Relaxed structures: amorphous C95B5 at 3.262 g/cm³

A learned potential made each cell by melting and quenching, and DFT then relaxed it at 0 K.

A cell of the glass, at a fixed density (B4C93), relaxed in r2SCAN+rVV10:
97
Lattice="8.3902 0 0 0 8.3902 0 0 0 8.3902" pbc="T T T"
C 2.285 6.965 0.055
C 0.223 3.064 0.19
C 8.261 7.753 0.335
C 3.657 0.458 0.437
C 1.014 1.774 0.538
C 0.262 5.431 0.541
C 6.923 7.016 0.511
C 2.433 4.684 0.553
C 0.928 6.769 0.604
C 3.066 3.383 0.707
C 6.543 2.131 0.912
C 7.22 3.461 0.908
C 4.794 7.906 0.981
C 5.06 2.205 1.101
C 4.577 3.623 1.101
C 0.115 0.646 1.236
C 4.789 6.347 1.261
B 2.208 2.215 1.462
C 2.092 6.94 1.529
C 3.082 0.985 1.711
C 6.249 6.403 1.7
C 0.236 4.852 1.948
C 2.477 5.522 1.923
C 7.291 1.326 1.966
C 4.421 1.416 2.317
C 5.111 0.076 2.374
C 7.566 3.919 2.413
C 4.533 4.298 2.371
C 3.985 5.639 2.421
C 2.285 8.226 2.361
C 0.872 0.353 2.545
C 1.359 4.906 2.668
C 6.477 0.402 2.891
C 0.868 1.88 2.98
C 7.891 2.447 2.966
C 6.789 6.267 2.957
C 4.776 3.659 3.608
C 7.016 4.912 3.628
C 7.199 7.584 3.621
C 4.425 7.808 3.648
C 4.802 2.13 3.65
C 0.308 7.824 3.676
C 2.926 8.076 3.725
C 1.86 2.212 3.818
C 4.131 6.284 3.899
C 5.972 1.254 4.057
C 1.182 4.571 4.054
B 0.978 6.509 4.43
C 2.707 6.728 4.428
C 5.871 4.359 4.503
B 2.288 0.87 4.553
B 7.213 2.075 4.566
C 2.014 3.467 4.619
C 8.341 5.024 4.613
C 5.232 0.094 4.797
C 3.521 3.714 4.76
C 0.864 0.177 4.919
C 4.122 2.389 5.033
C 5.028 5.479 5.144
C 6.42 7.643 5.179
C 8.179 1.086 5.486
C 6.426 3.272 5.511
C 3.251 1.405 5.665
C 3.872 4.654 5.91
C 2.58 6.829 5.926
C 1.087 7.358 5.871
C 4.316 0.428 6.006
C 5.95 6.422 6.032
C 5.198 2.656 6.128
C 1.558 3.078 6.094
C 8.229 4.867 6.147
C 7.298 0.031 6.187
C 0.509 1.896 6.481
C 2.654 5.416 6.549
C 7.248 3.774 6.698
C 1.277 4.486 6.732
C 3.686 7.674 6.705
C 2.552 2.161 6.821
C 7.504 6.075 6.78
C 8.255 7.407 6.816
C 5.173 1.343 6.955
C 4.457 3.68 6.998
C 5.002 6.876 7.245
C 6.41 0.516 7.342
C 7.922 2.567 7.336
C 1.613 1.223 7.538
C 3.49 2.767 7.748
C 2.73 8.242 7.842
C 6.945 1.656 7.968
C 3.005 5.692 8.008
C 4.383 1.637 8.226
C 5.113 4.393 8.188
C 6.619 4.364 8.161
C 7.331 5.685 8.225
C 4.508 5.782 8.244
C 5.821 7.776 8.197
C 1.063 4.358 8.271

A cell of the glass, at a fixed density (B6C95), relaxed in r2SCAN+rVV10:
101
Lattice="8.4988 0 0 0 8.4988 0 0 0 8.4988" pbc="T T T"
C 3.23 0.964 0.106
C 2.777 4.305 0.125
C 2.613 6.901 0.122
C 7.329 7.915 0.13
C 0.741 0.717 0.248
C 0.837 2.928 0.215
C 1.273 4.362 0.318
C 4.828 5.584 0.339
C 3.789 8.051 0.286
C 1.052 6.84 0.375
C 7.725 2.775 0.465
C 4.23 2.099 0.631
C 7.193 4.224 0.69
C 3.322 5.623 0.669
C 6.986 6.569 0.67
C 5.616 4.229 0.804
C 2.051 1.028 1.015
C 3.177 3.188 1.148
C 5.559 6.585 1.192
C 8.065 0.522 1.27
C 1.828 2.499 1.352
C 4.792 7.994 1.416
C 4.891 1.255 1.741
C 7.512 1.837 1.731
C 0.895 4.5 1.836
C 0.627 6.785 1.807
C 7.881 4.714 1.891
C 7.72 6.21 1.928
C 3.046 5.543 2.109
C 2.465 0.694 2.318
C 5.166 4.209 2.259
C 3.633 4.014 2.366
C 0.282 8.131 2.42
C 6.144 1.775 2.462
C 1.14 3.118 2.521
C 1.562 5.722 2.451
B 5.306 5.769 2.69
C 3.806 0.939 2.797
C 8.301 2.544 2.842
C 4.362 7.871 2.84
C 6.07 3.277 3.016
C 7.507 3.826 2.977
C 3.851 6.397 3.032
C 1.509 0.13 3.06
B 6.908 6.882 3.148
C 5.654 7.975 3.628
C 3.257 3.445 3.731
C 6.172 0.893 3.805
C 8.076 7.801 3.761
C 1.739 3.333 3.895
C 3.796 1.919 3.996
C 1.575 5.837 3.963
C 8.317 1.959 4.285
C 7.963 4.388 4.297
C 5.832 5.757 4.338
C 3.23 6 4.349
C 1.713 8.056 4.268
C 7.569 0.652 4.436
C 5.915 3.175 4.517
C 1.031 4.553 4.529
C 0.739 7.051 4.533
C 5.21 1.831 4.67
C 7.21 5.596 4.654
C 3.703 4.49 4.8
C 1.302 2.24 4.906
C 5.42 7.177 4.927
C 2.829 1.432 5.038
C 7.38 3.135 5.05
C 5.221 4.465 5.036
C 2.7 8.396 5.208
C 3.882 7.134 5.267
B 7.437 0.246 5.946
C 7.459 6.179 5.935
C 2.871 4.328 6.03
C 1.479 4.511 5.979
C 0.364 6.739 5.978
C 4.975 1.45 6.099
C 6.524 7.386 6.082
C 3.597 1.56 6.313
B 0.733 2.841 6.372
C 7.624 3.344 6.503
C 5.602 4.669 6.509
C 0.424 8.097 6.628
C 1.994 8.304 6.592
C 3.884 6.872 6.694
C 7.096 4.837 6.813
C 1.272 5.833 6.766
C 6.255 1.061 6.885
C 2.478 6.91 7.143
C 2.569 1.163 7.314
C 4.774 3.697 7.274
C 3.433 4.18 7.279
B 4.672 5.625 7.282
C 6.11 8.077 7.449
C 1.17 1.937 7.621
C 4.671 7.715 7.632
B 6.779 2.383 7.693
C 0.626 5.545 8.136
C 0.294 7.943 8.107
C 7.537 5.321 8.202
C 5.292 2.97 8.371

A cell of the glass, at a fixed density (B4C93), relaxed in r2SCAN+rVV10:
97
Lattice="8.3902 0 0 0 8.3902 0 0 0 8.3902" pbc="T T T"
C 2.035 2.693 0.098
C 7.337 1.179 0.174
C 8.121 3.75 0.212
C 2.122 6.062 0.211
C 0.288 7.633 0.329
C 4.482 3.306 0.47
C 4.984 5.666 0.461
C 5.952 1.497 0.568
C 1.09 0.488 0.701
C 3.503 8.189 0.689
C 3.397 2.316 0.802
C 3.942 4.602 0.796
C 6.912 4.23 0.919
B 0.77 2.96 1.017
C 5.818 3.001 1.095
C 0.055 1.481 1.21
C 2.235 0.108 1.618
C 5.462 0.591 1.691
C 4.548 7.859 1.746
C 2.181 5.978 1.814
C 5.283 6.419 1.798
B 8.202 7.114 1.934
B 3.293 4.846 2.228
C 6.765 6.451 2.279
C 3.299 2.285 2.399
C 7.094 4.911 2.39
C 5.752 3.022 2.521
C 1.021 3.429 2.511
C 7.986 1.351 2.64
C 0.845 6.012 2.609
C 2.431 7.267 2.564
C 2.721 0.95 2.787
C 2.514 3.589 2.89
C 4.704 5.414 2.915
C 5.626 1.042 3.037
C 0.15 4.691 2.974
C 3.64 8.048 3.043
C 6.727 1.977 3.117
C 4.605 2.328 3.129
C 5.908 4.324 3.149
C 8.094 8.261 3.137
C 0.59 2.205 3.371
C 6.88 7.355 3.61
C 1.533 6.909 3.76
C 1.669 1.202 3.865
C 5.779 8.344 4.04
C 4.581 6.125 4.221
C 0.835 8.269 4.185
C 4.418 7.654 4.28
C 2.43 3.617 4.433
C 0.094 4.437 4.492
C 6.927 2.356 4.559
C 8.327 2.833 4.637
C 4.66 2.942 4.598
C 5.996 3.585 4.626
C 2.094 2.166 4.984
C 6.963 6.663 4.984
C 1.435 4.606 5.098
C 2.025 6.076 5.082
C 3.648 3.991 5.185
C 3.561 5.618 5.205
C 6.397 0.626 5.331
C 5.617 5.964 5.327
C 7.613 5.317 5.388
C 4.391 1.788 5.522
C 6.22 4.601 5.666
C 0.452 8.229 5.742
C 0.892 2.477 5.76
C 4.152 7.82 5.874
C 7.32 7.863 5.895
C 3.096 1.839 6.007
C 5.174 0.757 6.202
C 4.501 6.382 6.253
C 1.54 7.191 6.266
C 1.252 3.818 6.461
C 3.571 3.272 6.552
C 0.505 1.359 6.66
C 2.833 7.899 6.727
C 8.104 5.539 6.852
C 6.049 3.97 7.097
C 2.773 0.927 7.151
C 0.046 4.202 7.221
C 7.693 1.859 7.329
C 7.348 3.224 7.251
C 6.76 7.428 7.319
C 4.833 3.065 7.412
C 2.421 3.731 7.401
C 7.019 6.072 7.562
C 5.074 1.465 7.674
C 4.115 6.093 7.667
B 0.931 6.549 7.662
C 1.554 1.33 7.83
C 3.016 4.981 8.064
C 3.148 7.153 8.076
C 3.763 1.077 8.298
C 6.215 5.093 8.282
C 7.461 8.153 8.285

A cell of the glass, at a fixed density (B6C95), relaxed in r2SCAN+rVV10:
101
Lattice="8.4988 0 0 0 8.4988 0 0 0 8.4988" pbc="T T T"
C 4.381 8.295 0.017
C 2.432 4.112 0.095
C 0.439 0.307 0.393
C 3.342 2.944 0.408
C 7.555 0.768 0.54
C 5.119 4.846 0.85
C 2.22 2.038 1.051
C 6.554 4.562 1.181
C 5.505 2.509 1.337
C 4.37 3.436 1.35
C 2.344 5.095 1.265
C 0.964 5.843 1.344
C 3.266 6.297 1.338
C 4.719 8.473 1.531
C 0.971 0.018 1.803
C 4.658 5.889 1.794
C 7.292 1.183 1.906
C 5.601 1.182 2.002
C 0.245 3.485 1.977
C 2.255 0.88 2.11
C 6.413 3.433 2.131
C 1.621 2.971 2.178
C 0.074 4.949 2.243
C 1.253 7.101 2.222
C 5.437 7.181 2.243
B 7.128 5.458 2.295
C 6.882 6.951 2.43
C 3.424 8.45 2.435
C 7.601 2.663 2.451
C 2.484 4.16 2.506
C 2.718 7.047 2.458
C 8.374 0.444 2.762
C 3.931 3.765 2.766
C 4.685 5.03 3.053
C 1.823 1.861 3.245
C 6.069 4.447 3.297
C 5.193 1.31 3.417
C 7.797 7.721 3.394
C 0.532 5.33 3.591
C 0.564 6.843 3.633
C 4.198 0.15 3.718
C 1.987 4.93 3.686
C 2.754 6.26 3.76
C 0.49 1.39 3.889
C 4.3 2.599 3.86
C 4.954 7.3 3.858
C 7.704 2.273 3.989
C 4.147 5.975 4.074
C 6.422 1.213 4.312
C 2.983 2.072 4.321
C 1.798 7.079 4.596
C 7.07 8.352 4.589
C 1.582 4.003 4.782
C 6.195 3.973 4.762
C 0.218 4.449 4.832
C 3.404 0.684 4.857
C 6.021 7.377 4.906
C 7.615 3.392 5.051
C 2.147 8.401 5.097
C 5.152 2.888 5.227
C 0.881 0.834 5.281
C 2.339 2.956 5.41
C 4.194 5.441 5.43
C 5.759 1.527 5.621
C 5.673 5.056 5.707
C 6.44 6.28 5.665
C 7.988 0.228 5.81
C 4.472 0.669 6.017
B 0.309 5.373 6.116
C 2.411 7.286 6.06
C 3.288 4.172 6.151
C 1.564 1.884 6.27
C 3.836 6.645 6.254
B 5.039 7.713 6.303
C 7.001 1.295 6.545
C 7.615 6.34 6.501
B 7.677 2.694 6.622
C 4.464 3.363 6.566
C 8.254 7.614 6.702
C 5.527 4.359 7.015
C 0.676 2.489 7.337
C 1.172 5.279 7.317
C 2.318 0.885 7.371
C 2.673 4.929 7.361
C 3.836 0.998 7.451
C 2.079 7.83 7.457
C 6.627 3.442 7.602
C 3.715 6.027 7.576
C 4.292 2.386 7.765
C 5.696 7.995 7.829
C 0.651 7.627 7.899
C 6.544 0.925 7.961
B 0.992 3.83 7.99
C 5.049 5.416 7.985
C 7.559 5.802 8.05
B 6.188 6.562 8.121
C 5.783 2.299 8.333
C 1.329 1.493 8.398
C 0.493 6.187 8.409
C 7.352 4.371 8.489
C 3.294 7.14 8.464

A cell of the glass, at a fixed density (B4C94), relaxed in r2SCAN+rVV10:
98
Lattice="8.4191 0 0 0 8.4191 0 0 0 8.4191" pbc="T T T"
C 7.212 7.343 0.135
C 3.292 3.5 0.198
C 0.408 5.332 0.219
C 4.913 1.187 0.315
C 0.302 3.75 0.543
C 3.692 2.103 0.897
C 5.094 5.775 0.92
C 2.205 1.335 1.011
C 6.338 3.743 1
C 6.558 5.243 0.997
C 4.911 7.267 1.094
C 2.408 8.254 1.062
C 7.51 1.498 1.196
C 7.615 3.015 1.232
C 0.931 7.542 1.294
C 6.301 7.814 1.275
C 6.052 0.89 1.41
C 2.5 5.77 1.365
C 1.014 6.009 1.43
C 3.102 4.416 1.484
C 0.591 3.168 1.877
C 4.498 4.854 1.966
C 3.742 7.653 2.03
C 1.297 1.746 2.175
C 5.405 3.699 2.212
C 8.343 1.031 2.41
C 4.438 2.447 2.379
C 7.205 5.497 2.453
C 3.076 6.455 2.637
B 6.878 7.133 2.644
C 0.061 7.984 2.564
C 0.383 5.42 2.707
C 5.248 1.217 2.802
C 2.47 3.926 2.766
C 0.989 4.039 2.948
C 4.367 8.383 3.162
C 3.291 2.788 3.289
C 6.573 4.332 3.319
C 4.1 5.461 3.255
C 2.265 1.615 3.555
C 7.658 1.573 3.64
C 5.545 7.454 3.735
C 7.469 3.102 3.908
C 3.352 4.257 3.892
B 2.303 6.942 3.935
C 0.585 7.523 3.917
C 0.641 6.15 3.994
C 3.109 0.082 4.128
C 6.227 1.293 4.066
C 0.508 3.413 4.245
C 4.991 6.13 4.276
C 1.329 2.046 4.619
C 6.118 5.082 4.644
C 6.035 8.362 4.825
C 0.07 1.266 4.958
C 6.503 2.589 5.004
C 3.053 4.496 5.317
C 0.193 8.192 5.252
C 0.336 5.585 5.384
C 2.71 5.98 5.392
C 0.601 4.104 5.549
C 5.777 3.867 5.589
C 7.243 6.009 5.583
C 4.054 6.575 5.553
C 7.215 7.617 5.581
C 3.594 8.122 5.589
C 2.301 2.281 5.825
C 4.926 0.223 5.983
C 7.585 2.053 6.005
C 3.834 2.407 5.975
C 2.009 3.75 6.021
C 4.277 3.819 6.127
C 1.414 6.217 6.32
C 4.799 1.581 6.441
C 1.095 7.684 6.512
C 8.122 3.368 6.595
C 2.491 8.348 6.789
C 2.02 1.314 6.92
C 6.658 4.062 6.857
C 6.651 5.554 6.918
C 5.072 6.276 6.891
B 6.78 8.16 6.984
C 7.092 1.254 7.216
C 5.28 7.715 7.172
C 5.706 1.926 7.604
B 2.045 3.945 7.553
C 1.651 5.512 7.648
C 4.398 4.072 7.713
C 0.759 3.126 7.783
C 1.164 1.713 8.033
C 5.803 3.422 7.968
C 4.35 5.556 7.997
C 3.011 7.743 8.161
C 8.215 1.016 8.31
C 7.347 5.883 8.323
C 2.893 6.194 8.326
C 4.499 8.136 8.314
C 0.11 7.985 8.388

A cell of the glass, at a fixed density (B6C95), relaxed in r2SCAN+rVV10:
101
Lattice="8.4988 0 0 0 8.4988 0 0 0 8.4988" pbc="T T T"
C 0.238 4.777 0.119
C 0.77 7.12 0.195
C 0.589 1.179 0.33
C 6.407 4.548 0.269
C 7.466 5.679 0.298
C 7.587 0.897 0.691
C 6.837 2.311 0.961
C 3.002 5.486 0.992
C 4.402 5.175 1.068
C 5.386 1.947 1.175
C 2.876 3.015 1.396
C 4.97 8.017 1.36
C 3.395 8.109 1.417
C 0.823 4.438 1.522
C 1.148 6.931 1.695
B 0.912 1.712 1.83
B 4.348 2.958 1.77
C 2.293 4.379 1.81
C 6.58 4.624 1.838
C 7.477 5.88 1.757
C 2.678 6.753 1.795
C 7.242 0.259 2.07
C 5.562 0.738 2.123
C 0.304 3.212 2.191
C 7.294 3.218 2.179
C 0.36 5.668 2.182
C 5.202 5.049 2.35
C 2.409 1.912 2.423
C 7.116 7.186 2.495
B 5.575 7.05 2.554
C 3.149 0.568 2.671
C 0.064 0.696 2.699
C 0.839 7.919 2.818
C 4.635 3.744 3.1
C 3.022 6.265 3.231
C 2.472 4.886 3.346
C 4.608 0.739 3.354
C 6.958 2.893 3.553
C 0.212 5.735 3.632
B 4.567 6.074 3.62
C 2.094 8.419 3.637
C 0.742 3.248 3.669
C 8.235 7.157 3.659
C 2.009 2.37 3.876
C 5.625 3.123 4.044
C 0.055 0.987 4.127
C 3.532 4.174 4.119
C 5.127 7.854 4.074
C 0.978 4.69 4.233
C 8.111 2.453 4.34
C 1.551 1.046 4.472
C 4.965 1.777 4.533
B 2.647 7.191 4.535
C 7.877 8.187 4.712
C 6.383 8.41 4.72
C 2.91 3.106 4.925
C 4.502 5.087 4.903
C 3.989 7.763 5.001
C 6.076 1.099 5.235
C 5.629 4.049 5.264
C 3.989 2.296 5.59
C 6.903 4.716 5.725
C 8.136 2.552 5.815
C 0.91 4.604 5.753
C 1.837 1.023 5.964
C 1.891 6.877 6.031
C 1.998 3.565 6.13
C 8.308 8.051 6.131
C 8.101 3.948 6.242
C 6.725 6.027 6.232
C 6.893 1.736 6.316
C 4.257 5.588 6.327
C 4.043 8.38 6.298
C 3.347 1.214 6.413
C 1.11 2.255 6.446
C 4.978 3.249 6.409
C 0.813 5.932 6.487
C 5.473 6.45 6.632
C 1.273 8.265 6.574
C 7.977 6.7 6.664
B 7.388 0.456 6.906
C 3.048 6.32 6.943
C 4.284 4.3 7.207
C 5.937 2.433 7.274
C 4.988 7.671 7.295
C 2.819 3.947 7.466
C 3.541 7.586 7.455
C 8.345 3.584 7.823
C 3.427 1.443 7.948
C 0.95 2.4 7.936
C 2.51 5.371 8.027
C 1.131 5.761 7.968
C 7.788 7.005 8.174
C 1.365 8.414 8.172
C 6.995 8.385 8.239
C 5.015 1.452 8.275
C 6.909 3.217 8.269
C 2.53 2.726 8.392
C 5.524 8.422 8.411
C 2.889 0.035 8.472
C 5.002 4.704 8.48
